Relaxed point defects in CaSnTeO6 (P312)

Each is one defect in a periodic cell, named by the atoms that it adds and removes. Nearby atoms may have rearranged, and its site needn't be the most stable one. Unless it was free, the lattice is the bulk crystal's, which may come from another functional.

O in place of one Sn atom (Ca8O49Sn7Te8, charge -1, atomic moments summing to 0.9 μB), loosely relaxed in r2SCAN:
72
Lattice="0 0 -10.0131 -5.2821 -9.1489 0 -10.5642 0 0" pbc="T T T"
Ca -10.549 -9.039 -9.98
Ca -13.179 -4.631 -9.981
Ca -5.283 -9.088 -9.937
O -4.527 -4.289 -8.875
O -6.893 -2.876 -8.73
O -12.434 -9.057 -8.564
O -14.721 -7.624 -8.637
O -9.346 -7.422 -8.551
O -12.244 -6.319 -8.619
O -9.835 -4.494 -8.577
O -12.134 -2.923 -8.606
O -9.667 -1.725 -8.594
O -4.369 -1.577 -8.628
O -7.178 -9 -8.48
O -6.994 -6.111 -8.308
Te -5.238 -3.047 -7.742
Te -13.253 -7.589 -7.504
Sn -10.557 -6.117 -7.48
O -5.853 -5.767 -7.474
Te -10.546 -3.053 -7.507
Sn -7.899 -1.512 -7.532
Sn -2.629 -1.527 -7.507
Te -7.898 -7.656 -7.273
O -6.143 -4.588 -6.693
O -3.713 -2.999 -6.534
O -6.161 -1.904 -6.466
O -13.847 -9.1 -6.391
O -8.743 -9.142 -6.39
O -11.569 -7.569 -6.45
O -13.953 -6.302 -6.367
O -11.254 -4.48 -6.419
O -8.944 -2.946 -6.434
O -11.456 -1.747 -6.406
O -8.87 -6.306 -6.284
O -6.473 -7.671 -6.129
Ca -2.684 -4.59 -5.072
Ca -15.774 -9.146 -5.025
Ca -7.952 -4.563 -4.98
Ca -5.365 -0.061 -5.03
O -12.525 -9.047 -3.578
O -9.533 -7.553 -3.566
O -14.825 -7.511 -3.568
O -12.326 -6.288 -3.588
O -9.848 -4.487 -3.582
O -4.622 -4.477 -3.622
O -12.146 -2.944 -3.585
O -6.873 -2.897 -3.6
O -9.653 -1.735 -3.577
O -4.372 -1.719 -3.605
O -7.19 -9.055 -3.546
O -7.073 -6.269 -3.547
Te -13.227 -7.608 -2.499
Te -7.931 -7.629 -2.484
Sn -10.573 -6.104 -2.52
Sn -5.301 -6.083 -2.501
Te -10.558 -3.048 -2.494
Te -5.275 -3.032 -2.513
Sn -7.919 -1.509 -2.473
Sn -2.629 -1.526 -2.497
O -6.024 -4.456 -1.452
O -8.617 -9.068 -1.392
O -13.919 -9.047 -1.408
O -11.63 -7.496 -1.417
O -6.353 -7.47 -1.374
O -14.11 -6.273 -1.43
O -8.847 -6.313 -1.396
O -11.248 -4.489 -1.416
O -3.671 -2.96 -1.448
O -8.955 -2.948 -1.41
O -11.441 -1.722 -1.408
O -6.143 -1.684 -1.43
Ca -7.933 -4.554 -0.012

O in place of one Sn atom (Ca8O49Sn7Te8, charge -3, atomic moments summing to 0.9 μB), loosely relaxed in r2SCAN:
72
Lattice="0 0 -10.0131 -5.2821 -9.1489 0 -10.5642 0 0" pbc="T T T"
Ca -7.902 -4.445 -10.006
Ca -5.258 -9.082 -9.882
Ca -2.679 -4.62 -9.899
Ca -5.256 -0.021 -9.883
O -6.249 -6.113 -9.238
O -14.668 -7.699 -8.66
O -4.491 -4.38 -8.681
O -12.251 -6.301 -8.605
O -9.837 -4.505 -8.575
O -12.109 -2.937 -8.599
O -6.868 -2.924 -8.624
O -9.62 -1.75 -8.591
O -12.387 -9.066 -8.531
O -7.221 -9.053 -8.524
O -9.464 -7.578 -8.474
O -7.383 -6.122 -8.515
O -4.378 -1.704 -8.547
Te -13.277 -7.587 -7.485
Sn -10.567 -6.134 -7.48
Te -5.264 -3.211 -7.497
Te -10.522 -3.053 -7.494
Sn -2.654 -1.579 -7.491
Sn -7.833 -1.514 -7.498
Te -7.898 -7.703 -7.296
O -13.842 -9.126 -6.367
O -11.555 -7.557 -6.423
O -11.24 -4.477 -6.408
O -6.044 -4.416 -6.363
O -3.64 -2.974 -6.39
O -8.937 -2.946 -6.414
O -11.427 -1.72 -6.424
O -6.108 -1.735 -6.433
O -6.396 -7.584 -6.297
O -13.949 -6.354 -6.314
O -8.854 -6.326 -6.329
O -3.38 -0.017 -6.327
Ca -15.785 -9.06 -5.092
Ca -2.708 -4.659 -5.099
Ca -7.814 -4.593 -5.087
Ca -5.346 -0.033 -5.064
O -7.205 -9.056 -3.577
O -12.49 -9.034 -3.564
O -9.521 -7.523 -3.56
O -7.038 -6.284 -3.556
O -9.829 -4.476 -3.572
O -4.569 -4.47 -3.569
O -12.157 -2.949 -3.59
O -6.87 -2.902 -3.59
O -9.669 -1.702 -3.586
O -4.381 -1.697 -3.581
O -14.788 -7.505 -3.547
O -12.3 -6.278 -3.549
Te -13.191 -7.605 -2.468
Te -7.917 -7.628 -2.493
Sn -10.55 -6.086 -2.484
Sn -5.282 -6.083 -2.49
Te -10.565 -3.038 -2.513
Te -5.274 -3.025 -2.506
Sn -7.916 -1.501 -2.503
Sn -2.624 -1.523 -2.505
O -6.011 -4.451 -1.456
O -13.903 -9.052 -1.409
O -8.618 -9.063 -1.405
O -11.591 -7.509 -1.39
O -6.312 -7.539 -1.432
O -14.095 -6.273 -1.411
O -8.798 -6.294 -1.396
O -11.25 -4.469 -1.407
O -8.965 -2.912 -1.427
O -3.676 -2.93 -1.425
O -11.439 -1.706 -1.421
O -6.163 -1.696 -1.415

O in place of one Sn atom (Ca8O49Sn7Te8, charge +1, atomic moments summing to 2.5 μB), loosely relaxed in r2SCAN:
72
Lattice="0 0 -10.0131 -5.2821 -9.1489 0 -10.5642 0 0" pbc="T T T"
O -7.154 -6.237 -8.702
O -9.597 -7.526 -8.593
O -12.348 -6.375 -8.64
O -9.931 -4.474 -8.642
O -4.393 -4.439 -8.555
O -6.806 -3.033 -8.613
O -12.161 -2.845 -8.609
O -9.619 -1.741 -8.623
O -4.358 -1.593 -8.555
O -7.12 -0.001 -8.554
O -7.134 -8.964 -8.549
O -14.801 -7.644 -8.526
Te -7.957 -7.496 -7.611
Te -5.149 -3.072 -7.625
Te -13.152 -7.706 -7.54
Sn -10.611 -6.057 -7.527
Te -10.573 -3.024 -7.541
Sn -7.875 -1.637 -7.527
Sn -2.596 -1.428 -7.481
O -5.708 -5.969 -6.969
O -13.952 -9.109 -6.503
O -8.874 -6.237 -6.458
O -11.316 -4.45 -6.459
O -8.468 -8.911 -6.382
O -11.614 -7.527 -6.412
O -8.971 -2.99 -6.448
O -3.661 -2.874 -6.401
O -6.154 -1.934 -6.403
O -11.409 -1.677 -6.426
O -6.343 -7.056 -6.306
O -13.873 -6.386 -6.29
O -6.007 -4.766 -6.331
Ca -2.626 -4.479 -4.967
Ca -10.547 0 -4.959
Ca -5.236 -0.025 -4.991
Ca -8.032 -4.597 -4.938
O -12.518 -9.057 -3.62
O -7.232 -9.046 -3.599
O -14.817 -7.512 -3.589
O -9.533 -7.506 -3.596
O -12.343 -6.282 -3.589
O -7.051 -6.279 -3.572
O -9.913 -4.482 -3.594
O -4.581 -4.485 -3.592
O -6.887 -2.951 -3.598
O -12.164 -2.905 -3.596
O -9.682 -1.722 -3.598
O -4.397 -1.723 -3.597
Te -13.22 -7.625 -2.513
Te -7.938 -7.612 -2.504
Sn -10.591 -6.098 -2.499
Sn -5.292 -6.095 -2.491
Te -5.291 -3.052 -2.51
Te -10.582 -3.04 -2.499
Sn -7.928 -1.526 -2.52
Sn -2.655 -1.51 -2.504
O -13.909 -9.066 -1.426
O -8.627 -9.052 -1.415
O -11.626 -7.524 -1.43
O -6.341 -7.521 -1.429
O -14.117 -6.326 -1.392
O -8.843 -6.299 -1.419
O -11.289 -4.474 -1.423
O -5.987 -4.478 -1.421
O -8.984 -2.932 -1.431
O -3.7 -2.924 -1.422
O -11.473 -1.718 -1.419
O -6.188 -1.725 -1.428
Ca -5.277 0 -0.057
Ca -0.031 -0.026 -0.058
Ca -7.937 -4.561 -0.043
Ca -2.654 -4.55 -0.006

Ca in place of one O atom (Ca9O47Sn8Te8, charge +2), loosely relaxed in r2SCAN:
72
Lattice="0 0 -10.0131 -5.2821 -9.1489 0 -10.5642 0 0" pbc="T T T"
Ca -13.17 -4.682 -9.991
O -12.499 -9.076 -8.835
O -6.752 -3.108 -8.812
O -9.762 -1.708 -8.78
O -7.225 -9.008 -8.647
O -14.812 -7.507 -8.576
O -9.479 -7.433 -8.612
O -6.961 -6.263 -8.624
O -9.878 -4.482 -8.602
O -4.459 -4.458 -8.583
O -12.191 -2.949 -8.602
O -4.396 -1.667 -8.63
O -12.336 -6.402 -8.485
Sn -7.867 -1.636 -8.143
Te -7.883 -7.555 -7.56
Te -10.574 -3.025 -7.573
Te -5.23 -3.04 -7.573
Sn -2.627 -1.475 -7.578
Sn -10.589 -6.096 -7.457
Sn -5.206 -6.064 -7.519
Te -13.226 -7.739 -7.372
O -8.872 -2.773 -6.625
O -6.304 -1.672 -6.644
O -5.981 -4.417 -6.47
O -11.39 -1.641 -6.507
O -8.496 -9.012 -6.438
O -11.481 -7.558 -6.352
O -6.323 -7.425 -6.429
O -8.789 -6.27 -6.443
O -14.092 -6.247 -6.368
O -11.203 -4.404 -6.392
O -3.718 -2.804 -6.408
Ca -7.927 -1.426 -5.107
Ca -10.271 -9.055 -5.028
Ca -7.873 -4.759 -5.014
Ca -2.676 -4.514 -5.038
Ca -5.691 -9.032 -4.938
O -4.691 -4.461 -3.657
O -7.416 -9.079 -3.585
O -14.85 -7.559 -3.619
O -9.551 -7.449 -3.6
O -7.057 -6.38 -3.63
O -12.372 -6.275 -3.648
O -9.839 -4.424 -3.602
O -12.147 -2.858 -3.626
O -6.967 -2.822 -3.564
O -4.433 -1.713 -3.558
O -12.535 -9.094 -3.548
O -9.611 -1.653 -3.549
Sn -5.327 -6.092 -2.552
Sn -10.625 -6.045 -2.562
Te -13.248 -7.581 -2.538
Te -7.996 -7.618 -2.473
Te -10.582 -3.01 -2.516
Te -5.318 -3.049 -2.503
Sn -2.685 -1.555 -2.434
Sn -7.937 -1.488 -2.192
O -11.659 -7.462 -1.467
O -14.153 -6.26 -1.477
O -6.084 -4.485 -1.488
O -11.309 -4.448 -1.464
O -8.65 -9.057 -1.382
O -13.955 -8.966 -1.372
O -6.39 -7.477 -1.435
O -8.905 -6.306 -1.424
O -3.713 -3.017 -1.433
O -11.45 -1.668 -1.44
O -9.021 -2.954 -1.348
O -6.137 -1.721 -1.334
Ca -10.513 -9 -0.005
Ca -5.343 -8.997 -0.007
Ca -7.969 -4.728 -0.038

Ca in place of one O atom (Ca9O47Sn8Te8, charge +4), loosely relaxed in r2SCAN:
72
Lattice="0 0 -10.0131 -5.2821 -9.1489 0 -10.5642 0 0" pbc="T T T"
O -12.105 -6.13 -8.922
O -14.821 -7.473 -8.843
O -12.655 -9.128 -8.658
O -7.235 -9.087 -8.66
O -6.796 -3.071 -8.719
O -9.502 -7.54 -8.605
O -7.041 -6.329 -8.649
O -4.474 -4.521 -8.567
O -9.766 -4.401 -8.57
O -12.127 -2.948 -8.611
O -4.379 -1.774 -8.65
O -9.732 -1.617 -8.512
Te -13.117 -7.405 -8.094
Sn -7.897 -1.755 -7.732
Te -7.886 -7.665 -7.551
Sn -10.418 -6.053 -7.562
Sn -5.334 -6.094 -7.589
Sn -2.639 -1.538 -7.594
Te -5.241 -3.083 -7.543
Te -10.588 -3.049 -7.475
O -11.699 -7.567 -6.763
O -14.045 -6.458 -6.675
O -6.239 -1.693 -6.558
O -6.23 -7.588 -6.515
O -11.278 -4.554 -6.454
O -8.524 -9.091 -6.439
O -8.756 -6.35 -6.423
O -5.963 -4.495 -6.448
O -8.976 -2.871 -6.4
O -3.729 -2.844 -6.402
O -11.536 -1.803 -6.385
Ca -13.15 -7.689 -5.066
Ca -7.927 -4.595 -4.977
Ca -4.946 -0.231 -4.966
Ca -2.654 -4.247 -4.934
Ca -0.433 -0.178 -4.864
O -7.484 -9.107 -3.618
O -9.635 -7.522 -3.577
O -7.074 -6.377 -3.63
O -4.587 -4.573 -3.579
O -9.914 -4.472 -3.614
O -6.884 -2.961 -3.614
O -12.133 -2.813 -3.604
O -4.346 -1.882 -3.604
O -9.672 -1.675 -3.56
O -12.47 -9.047 -3.468
O -14.792 -7.637 -3.501
O -12.427 -6.322 -3.494
Te -8.019 -7.634 -2.504
Sn -5.344 -6.161 -2.512
Sn -10.608 -6.073 -2.496
Te -5.316 -3.125 -2.506
Te -10.566 -3.034 -2.503
Sn -7.918 -1.579 -2.482
Sn -2.693 -1.55 -2.406
Te -13.239 -7.662 -2.234
O -6.392 -7.586 -1.47
O -8.671 -9.065 -1.383
O -8.872 -6.308 -1.424
O -11.312 -4.466 -1.45
O -6.023 -4.548 -1.432
O -8.991 -2.957 -1.403
O -3.754 -2.958 -1.39
O -11.492 -1.754 -1.385
O -6.173 -1.767 -1.431
O -11.615 -7.49 -1.294
O -14.189 -6.324 -1.308
O -8.605 0 -1.276
Ca -7.941 -4.648 -0.09
Ca -2.648 -4.408 -0.092
Ca -0.112 -0.057 -0.07
Ca -5.21 -0.081 -0.04

Ca in place of one O atom (Ca9O47Sn8Te8, charge -2), loosely relaxed in r2SCAN:
72
Lattice="0 0 -10.0131 -5.2821 -9.1489 0 -10.5642 0 0" pbc="T T T"
Ca -2.681 -4.6 -9.993
Ca -7.897 -4.478 -9.957
Ca -10.519 -0.052 -9.993
Ca -5.288 -0.034 -10.004
O -12.536 -9.112 -8.911
O -4.315 -7.351 -8.814
O -7.157 -9.088 -8.661
O -12.197 -6.301 -8.712
O -12.18 -3.013 -8.657
O -9.433 -7.574 -8.603
O -6.98 -6.269 -8.6
O -9.869 -4.607 -8.631
O -4.659 -4.39 -8.639
O -9.717 -1.82 -8.589
O -4.398 -1.681 -8.634
O -6.981 -2.812 -8.471
Te -13.198 -7.696 -7.878
Te -7.827 -7.639 -7.56
Te -10.569 -3.158 -7.563
Sn -2.62 -1.561 -7.614
Sn -10.511 -6.2 -7.458
Sn -5.224 -6.014 -7.47
Te -5.344 -2.976 -7.514
Sn -8.053 -1.428 -7.124
O -6.215 -7.568 -6.498
O -11.324 -4.569 -6.491
O -3.691 -2.886 -6.484
O -11.491 -1.842 -6.46
O -8.43 -9.097 -6.434
O -11.336 -7.637 -6.372
O -8.699 -6.342 -6.438
O -6.046 -4.425 -6.436
O -9.042 -3.182 -6.423
O -3.603 -5.986 -6.335
O -6.055 -1.687 -6.344
Ca -13.2 -7.585 -5.029
Ca -7.922 -4.626 -5.019
Ca -2.634 -4.322 -5.029
Ca -5.015 -0.111 -4.995
Ca -0.401 -0.139 -4.934
O -4.581 -7.622 -3.774
O -7.038 -0.187 -3.805
O -12.206 -5.998 -3.743
O -7.436 -9.072 -3.554
O -7.161 -6.311 -3.563
O -4.549 -4.557 -3.565
O -9.805 -4.394 -3.569
O -6.856 -3.088 -3.576
O -12.119 -2.792 -3.591
O -4.335 -1.851 -3.566
O -9.673 -1.661 -3.59
O -9.601 -7.513 -3.516
Sn -5.337 -6.206 -2.592
Sn -7.844 -1.546 -2.609
Sn -10.618 -6.003 -2.549
Te -5.274 -3.149 -2.486
Te -10.539 -2.983 -2.494
Te -8.022 -7.603 -2.43
Sn -2.674 -1.539 -2.391
Te -13.2 -7.642 -2.185
O -6.4 -7.569 -1.414
O -8.872 -6.24 -1.388
O -5.998 -4.578 -1.429
O -11.294 -4.389 -1.425
O -3.681 -3.007 -1.371
O -8.938 -2.903 -1.441
O -6.14 -1.803 -1.43
O -11.447 -1.664 -1.391
O -8.692 -9.067 -1.349
O -3.715 -6.307 -1.275
O -8.569 -0.09 -1.291
O -11.528 -7.353 -1.231

Ca in place of one O atom (Ca9O47Sn8Te8, charge -4), loosely relaxed in r2SCAN:
72
Lattice="0 0 -10.0131 -5.2821 -9.1489 0 -10.5642 0 0" pbc="T T T"
O -12.513 -9.096 -8.937
O -4.335 -7.41 -8.827
O -7.168 -9.1 -8.678
O -12.238 -6.324 -8.69
O -9.912 -4.674 -8.661
O -4.64 -4.415 -8.653
O -12.198 -3.063 -8.652
O -9.467 -7.615 -8.602
O -7.005 -6.272 -8.622
O -9.718 -1.893 -8.643
O -4.395 -1.691 -8.637
O -6.957 -2.836 -8.477
Te -13.227 -7.74 -7.874
Te -7.842 -7.654 -7.584
Te -10.57 -3.205 -7.594
Sn -2.61 -1.583 -7.63
Sn -5.23 -6.047 -7.505
Te -5.326 -3.003 -7.52
Sn -10.546 -6.241 -7.444
Sn -8.051 -1.478 -7.127
O -8.432 -9.12 -6.453
O -6.237 -7.585 -6.528
O -11.341 -4.589 -6.502
O -6.032 -4.457 -6.452
O -9.025 -3.258 -6.487
O -3.668 -2.926 -6.506
O -11.456 -1.846 -6.515
O -11.374 -7.675 -6.355
O -8.718 -6.373 -6.449
O -3.605 -6.07 -6.377
O -6.026 -1.714 -6.337
Ca -13.294 -7.809 -4.998
Ca -7.923 -4.644 -5.004
Ca -2.671 -4.426 -5.019
Ca -4.983 -0.1 -4.968
Ca -0.426 -0.163 -4.916
O -9.178 -1.169 -4.144
O -4.706 -7.509 -3.912
O -12.254 -6.107 -3.77
O -9.787 -4.534 -3.68
O -1.811 -2.801 -3.688
O -4.566 -4.543 -3.563
O -6.831 -3.068 -3.638
O -7.459 -9.058 -3.543
O -9.59 -7.526 -3.529
O -7.202 -6.283 -3.525
O -4.41 -1.811 -3.525
O -6.754 -0.009 -3.535
Sn -7.849 -1.506 -2.707
Sn -5.344 -6.197 -2.597
Sn -10.628 -6.017 -2.615
Te -10.536 -2.956 -2.602
Te -5.313 -3.147 -2.482
Te -8.039 -7.605 -2.417
Sn -2.714 -1.561 -2.389
Te -13.217 -7.654 -2.19
O -11.273 -4.402 -1.503
O -8.796 -2.9 -1.495
O -8.745 -9.053 -1.358
O -6.402 -7.576 -1.415
O -8.912 -6.266 -1.366
O -6.045 -4.595 -1.446
O -3.752 -3.028 -1.35
O -6.181 -1.828 -1.42
O -3.728 -6.276 -1.265
O -8.556 -0.084 -1.269
O -11.588 -7.318 -1.246
O -1.089 -1.671 -1.246
Ca -13.193 -4.597 -0.056
Ca -5.324 -0.072 -0.054
Ca -7.944 -4.436 -0.014
Ca -10.548 -0.129 -0.038

Ca in place of one O atom (Ca9O47Sn8Te8, charge +3, atomic moments summing to 0.7 μB), loosely relaxed in r2SCAN:
72
Lattice="0 0 -10.0131 -5.2821 -9.1489 0 -10.5642 0 0" pbc="T T T"
O -12.521 -9.054 -8.753
O -6.737 -3.114 -8.82
O -9.757 -1.67 -8.754
O -7.238 -9.027 -8.644
O -14.802 -7.508 -8.591
O -9.487 -7.438 -8.615
O -12.278 -6.298 -8.59
O -6.973 -6.281 -8.619
O -4.461 -4.487 -8.558
O -9.836 -4.436 -8.602
O -12.186 -2.935 -8.606
O -4.393 -1.689 -8.628
Sn -7.867 -1.676 -8.13
Te -7.89 -7.585 -7.558
Te -10.584 -3.005 -7.566
Te -5.224 -3.05 -7.562
Sn -2.636 -1.486 -7.562
Te -13.171 -7.59 -7.533
Sn -10.532 -6.052 -7.494
Sn -5.249 -6.067 -7.501
O -6.314 -1.671 -6.653
O -8.884 -2.76 -6.613
O -5.997 -4.419 -6.458
O -11.403 -1.645 -6.488
O -8.521 -9.022 -6.435
O -11.536 -7.548 -6.435
O -6.318 -7.455 -6.433
O -14.076 -6.283 -6.397
O -8.793 -6.296 -6.433
O -11.203 -4.416 -6.411
O -3.722 -2.82 -6.394
Ca -7.904 -1.479 -5.07
Ca -10.286 -9.04 -5.005
Ca -7.897 -4.78 -4.981
Ca -2.656 -4.508 -5.004
Ca -5.684 -9.049 -4.903
O -4.676 -4.462 -3.651
O -7.431 -9.073 -3.596
O -14.842 -7.568 -3.609
O -9.548 -7.434 -3.602
O -7.044 -6.385 -3.629
O -12.363 -6.293 -3.644
O -9.846 -4.426 -3.595
O -12.147 -2.853 -3.629
O -4.454 -1.71 -3.564
O -12.538 -9.108 -3.544
O -6.979 -2.849 -3.542
O -9.61 -1.654 -3.537
Te -13.242 -7.591 -2.525
Te -7.996 -7.613 -2.474
Sn -5.314 -6.095 -2.547
Sn -10.628 -6.048 -2.545
Te -5.32 -3.054 -2.501
Te -10.584 -3.012 -2.511
Sn -2.694 -1.546 -2.454
Sn -7.945 -1.494 -2.172
O -11.65 -7.481 -1.457
O -14.143 -6.266 -1.466
O -6.064 -4.491 -1.477
O -11.318 -4.445 -1.463
O -8.645 -9.055 -1.385
O -6.39 -7.476 -1.435
O -8.904 -6.307 -1.42
O -3.717 -2.994 -1.437
O -11.466 -1.673 -1.445
O -13.942 -8.97 -1.341
O -9.033 -2.955 -1.33
O -6.142 -1.729 -1.325
Ca -7.95 -4.733 -0.061
Ca -10.489 -9.027 -0.025
Ca -5.382 -9.034 -0.043
Ca -13.2 -4.591 -0.036

Ca in place of one O atom (Ca9O47Sn8Te8, charge -1, atomic moments summing to 0.8 μB), loosely relaxed in r2SCAN:
72
Lattice="0 0 -10.0131 -5.2821 -9.1489 0 -10.5642 0 0" pbc="T T T"
Ca -13.204 -4.611 -9.998
Ca -5.27 -0.019 -10.01
O -12.49 -9.143 -8.812
O -4.287 -7.414 -8.753
O -7.178 -9.066 -8.656
O -4.38 -1.706 -8.654
O -9.459 -7.552 -8.594
O -12.254 -6.344 -8.633
O -6.99 -6.273 -8.605
O -9.874 -4.574 -8.619
O -4.59 -4.432 -8.636
O -12.166 -2.996 -8.641
O -6.912 -2.91 -8.582
O -9.709 -1.781 -8.613
Te -13.21 -7.714 -7.732
Sn -2.619 -1.538 -7.613
Te -7.852 -7.624 -7.548
Sn -10.531 -6.176 -7.461
Sn -5.23 -6.047 -7.503
Te -10.567 -3.126 -7.548
Te -5.297 -3.017 -7.548
Sn -7.952 -1.508 -7.435
O -6.241 -7.549 -6.482
O -11.285 -4.535 -6.456
O -5.998 -4.444 -6.451
O -8.998 -3.065 -6.45
O -3.693 -2.869 -6.473
O -11.478 -1.801 -6.466
O -8.47 -9.085 -6.439
O -11.432 -7.613 -6.394
O -8.732 -6.324 -6.432
O -3.531 -6.088 -6.425
O -6.107 -1.702 -6.438
Ca -7.92 -4.595 -5.023
Ca -2.623 -4.303 -5.008
Ca -5.048 -0.153 -4.999
Ca -13.195 -7.557 -4.89
Ca -0.408 -0.122 -4.906
O -7.058 -0.218 -3.853
O -4.594 -7.616 -3.751
O -12.23 -5.948 -3.701
O -7.457 -9.074 -3.568
O -7.186 -6.307 -3.575
O -4.547 -4.572 -3.567
O -9.799 -4.385 -3.572
O -6.845 -3.091 -3.578
O -12.108 -2.785 -3.594
O -4.325 -1.868 -3.578
O -9.667 -1.641 -3.582
O -9.643 -7.526 -3.517
Sn -5.363 -6.201 -2.59
Sn -7.835 -1.545 -2.61
Te -8.044 -7.609 -2.452
Sn -10.624 -5.988 -2.546
Te -5.268 -3.154 -2.486
Te -10.528 -2.972 -2.493
Sn -2.673 -1.544 -2.392
Te -13.211 -7.636 -2.094
O -8.695 -9.071 -1.357
O -6.428 -7.559 -1.422
O -8.893 -6.257 -1.394
O -5.999 -4.577 -1.426
O -11.271 -4.374 -1.412
O -3.672 -3.021 -1.377
O -8.926 -2.895 -1.44
O -6.123 -1.788 -1.442
O -11.445 -1.657 -1.393
O -11.549 -7.304 -1.169
O -3.751 -6.331 -1.228
O -8.537 -0.096 -1.231
Ca -7.924 -4.548 -0.008
Ca -10.564 -0.006 -0.007

Ca in place of one Te atom (Ca9O48Sn8Te7, charge -4), loosely relaxed in r2SCAN:
72
Lattice="0 0 -10.0131 -5.2821 -9.1489 0 -10.5642 0 0" pbc="T T T"
Ca -15.798 -9.097 -9.913
Ca -10.636 -9.138 -9.913
Ca -13.179 -4.646 -9.914
Ca -7.924 -4.576 -9.931
O -4.506 -7.422 -8.791
O -12.096 -6.116 -8.79
O -7.169 -0.198 -8.791
O -7.222 -9.066 -8.598
O -9.474 -7.533 -8.615
O -7.079 -6.253 -8.575
O -9.799 -4.47 -8.576
O -4.587 -4.443 -8.618
O -6.893 -3.007 -8.576
O -12.16 -2.935 -8.599
O -9.707 -1.755 -8.615
O -4.383 -1.726 -8.598
Ca -13.205 -7.627 -7.509
Te -7.921 -7.603 -7.51
Sn -10.611 -6.129 -7.512
Sn -5.235 -6.129 -7.514
Te -10.543 -3.065 -7.51
Te -5.304 -3.064 -7.513
Sn -7.922 -1.473 -7.511
Sn -2.64 -1.525 -7.511
O -8.621 -9.066 -6.422
O -6.37 -7.531 -6.405
O -8.769 -6.255 -6.447
O -6.045 -4.471 -6.447
O -11.261 -4.444 -6.407
O -8.953 -3.006 -6.447
O -3.685 -2.936 -6.426
O -6.138 -1.755 -6.406
O -11.462 -1.728 -6.423
O -11.34 -7.422 -6.233
O -3.748 -6.114 -6.238
O -8.677 -0.197 -6.231
Ca -15.776 -9.139 -5.109
Ca -10.609 -9.096 -5.109
Ca -13.231 -4.644 -5.109
Ca -7.922 -4.577 -5.094
O -12.479 -9.062 -3.566
O -7.216 -9.064 -3.587
O -14.809 -7.535 -3.566
O -9.51 -7.515 -3.582
O -12.324 -6.281 -3.566
O -7.035 -6.292 -3.585
O -9.85 -4.491 -3.585
O -4.586 -4.484 -3.583
O -6.881 -2.951 -3.585
O -12.161 -2.947 -3.587
O -9.672 -1.735 -3.583
O -4.39 -1.724 -3.587
Te -13.204 -7.628 -2.506
Te -7.922 -7.632 -2.505
Sn -10.568 -6.104 -2.505
Sn -5.279 -6.104 -2.504
Te -10.568 -3.053 -2.506
Te -5.278 -3.052 -2.505
Sn -7.921 -1.523 -2.506
Sn -2.639 -1.529 -2.505
O -13.931 -9.062 -1.447
O -8.628 -9.064 -1.423
O -11.6 -7.537 -1.445
O -6.335 -7.516 -1.427
O -14.086 -6.283 -1.446
O -8.811 -6.293 -1.426
O -11.26 -4.484 -1.426
O -5.995 -4.489 -1.426
O -8.963 -2.95 -1.427
O -3.685 -2.946 -1.423
O -11.454 -1.724 -1.423
O -6.172 -1.734 -1.428

Ca in place of one Te atom (Ca9O48Sn8Te7, charge -3, atomic moments summing to 0.8 μB), loosely relaxed in r2SCAN:
72
Lattice="0 0 -10.0131 -5.2821 -9.1489 0 -10.5642 0 0" pbc="T T T"
Ca -7.923 -4.573 -9.953
Ca -15.82 -9.121 -9.942
Ca -10.603 -9.146 -9.945
Ca -13.189 -4.616 -9.942
O -4.505 -7.434 -8.77
O -12.112 -6.119 -8.773
O -7.158 -0.187 -8.762
O -7.226 -9.065 -8.599
O -9.483 -7.534 -8.614
O -7.082 -6.257 -8.58
O -9.804 -4.466 -8.581
O -4.587 -4.449 -8.616
O -6.889 -2.997 -8.576
O -12.157 -2.933 -8.603
O -9.696 -1.748 -8.607
O -4.381 -1.727 -8.6
Ca -13.214 -7.627 -7.512
Te -7.925 -7.609 -7.511
Sn -10.588 -6.116 -7.521
Sn -5.266 -6.111 -7.518
Te -10.551 -3.06 -7.511
Te -5.294 -3.059 -7.512
Sn -7.925 -1.504 -7.496
Sn -2.637 -1.528 -7.511
O -8.618 -9.068 -6.423
O -6.364 -7.526 -6.411
O -8.775 -6.262 -6.444
O -11.262 -4.457 -6.417
O -6.043 -4.468 -6.445
O -8.96 -3.01 -6.44
O -3.684 -2.936 -6.424
O -6.141 -1.75 -6.408
O -11.464 -1.732 -6.42
O -11.348 -7.438 -6.26
O -3.739 -6.106 -6.261
O -8.683 -0.182 -6.247
Ca -15.804 -9.145 -5.083
Ca -10.587 -9.12 -5.079
Ca -13.218 -4.613 -5.081
Ca -7.923 -4.58 -5.069
O -12.484 -9.063 -3.571
O -7.219 -9.062 -3.587
O -14.806 -7.53 -3.573
O -9.511 -7.517 -3.584
O -12.318 -6.287 -3.573
O -7.032 -6.294 -3.586
O -9.853 -4.49 -3.587
O -4.581 -4.486 -3.586
O -12.157 -2.944 -3.586
O -6.88 -2.95 -3.588
O -9.674 -1.731 -3.586
O -4.389 -1.727 -3.587
Te -13.204 -7.627 -2.506
Te -7.922 -7.628 -2.504
Sn -10.563 -6.103 -2.504
Sn -5.279 -6.102 -2.504
Te -10.561 -3.052 -2.505
Te -5.28 -3.055 -2.506
Sn -7.924 -1.528 -2.507
Sn -2.64 -1.527 -2.505
O -13.922 -9.064 -1.438
O -8.625 -9.063 -1.421
O -11.601 -7.532 -1.439
O -6.332 -7.517 -1.425
O -14.087 -6.287 -1.439
O -8.811 -6.294 -1.421
O -11.262 -4.484 -1.426
O -5.992 -4.49 -1.422
O -8.963 -2.949 -1.421
O -3.687 -2.943 -1.423
O -11.455 -1.728 -1.422
O -6.172 -1.733 -1.427
